Relaxed structures from a DFT study of the etch step (*O)3Si(CH3) + HF(g) + NH3(g) → (*O)3SiF + CH4(g) + NH3(g) (HF replacing CH3, with NH3 as the proton's relay) on amorphous SiO2 with 4.1 Si-CH3 per nm²

They can include metastable forms, forms that only their symmetry keeps from distorting, and reference structures, such as a clean host or a free molecule. Many lattices were held, and may come from another functional. Learned potentials proposed many of the starting structures, and made any amorphous part.

A slab (5 C, 1 F, 21 H, 54 O and 29 Si atoms), relaxed in r2SCAN+rVV10 with the first 34 atoms held:
110
Lattice="12.0481 0 0 -0.1842 12.0409 0 0 0 27.5" pbc="T T F"
H 6.495 8.504 6
H 1.397 2.37 6.221
H 5.891 4.253 6.189
H 11.44 11.547 6.235
O 0.269 11.591 6.618
O 0.771 2.226 6.933
O 8.161 3.645 7.092
H 10.633 4.226 7.212
Si 6.606 3.958 7.436
Si 6.571 8.685 7.449
Si 0.771 0.764 7.654
O 7.192 10.182 7.743
H 2.94 4.14 7.884
Si 9.444 3.98 8.027
O 5.941 2.668 8.148
O 7.549 7.546 8.092
O 5.076 8.57 8.086
O 2.237 0.405 8.21
O 6.488 5.182 8.481
O 9.145 0.083 8.704
O 11.695 0.874 8.784
O 9.067 5.368 8.81
O 3.884 10.753 8.875
O 9.703 2.679 8.951
Si 7.654 6.183 8.968
Si 7.948 10.878 9
Si 3.326 0.06 9.347
Si 10.2 1.178 9.301
Si 4.285 9.267 9.312
O 8.806 9.659 9.647
O 2.968 8.441 9.835
O 6.863 11.426 10.101
O 5.329 9.28 10.562
O 2.308 11.819 10.685
Si 2.998 4.304 9.335
O 2.987 5.899 9.478
O 4.469 1.165 9.659
Si 5.357 2.519 9.668
O 4.367 3.747 9.987
O 1.78 3.629 10.172
O 7.32 6.462 10.522
Si 2.851 7.03 10.593
O 6.513 2.625 10.818
O 10.33 1.081 10.901
Si 9.221 9.484 11.205
O 1.422 6.819 11.337
O 10.704 10.038 11.444
O 11.706 3.269 11.576
O 4.147 7.028 11.583
Si 1.276 3.337 11.688
O 9.04 7.972 11.719
Si 7.104 11.456 11.712
O 9.018 3.143 11.817
Si 10.438 2.33 11.933
Si 4.98 8.4 11.917
Si 7.572 2.411 12.031
Si 7.697 7.087 11.96
Si 2.026 0.319 12.132
O 7.919 0.841 12.071
O 8.205 10.357 12.094
O 1.973 1.954 12.217
O 0.339 11.855 12.355
O 6.422 7.962 12.517
O 1.643 4.596 12.684
O 5.881 11.215 12.74
Si 1.173 6.158 12.804
O 3.964 9.248 12.848
Si 11.457 10.61 12.753
O 8.045 5.968 13.05
O 0.336 9.359 13.201
O 2.794 11.665 13.25
O 10.737 1.769 13.405
O 11.708 6.224 13.421
O 7.064 2.736 13.544
O 1.952 7.199 13.8
Si 3.389 10.31 13.935
O 10.415 11.193 13.867
H 10.428 4.337 14.181
H 8.965 3.442 14.332
Si 1.176 8.553 14.326
Si 6.002 11.192 14.403
Si 10.326 0.656 14.51
Si 8.549 5.834 14.604
H 7.113 9.075 14.706
H 8.325 10.347 14.7
C 9.507 4.266 14.764
O 6.212 0.677 14.917
O 8.764 0.968 14.851
Si 7.355 1.812 14.897
Si 11.257 6.729 14.923
O 9.678 7.01 14.935
O 2.275 9.583 14.871
O 4.574 10.658 14.945
C 7.324 10.093 15.041
H 6.276 5.428 15.425
O 0.06 8.035 15.381
H 6.734 7.122 15.606
C 7.095 6.094 15.706
H 0.362 0.667 15.788
H 9.785 4.033 15.791
C 11.353 0.825 16.021
F 11.66 5.613 15.973
H 7.304 10.104 16.135
H 11.249 1.82 16.46
C 7.138 2.745 16.464
H 6.145 3.202 16.482
H 7.877 3.512 16.674
H 11.065 0.086 16.774
H 7.335 5.927 16.759
H 7.169 2.009 17.274
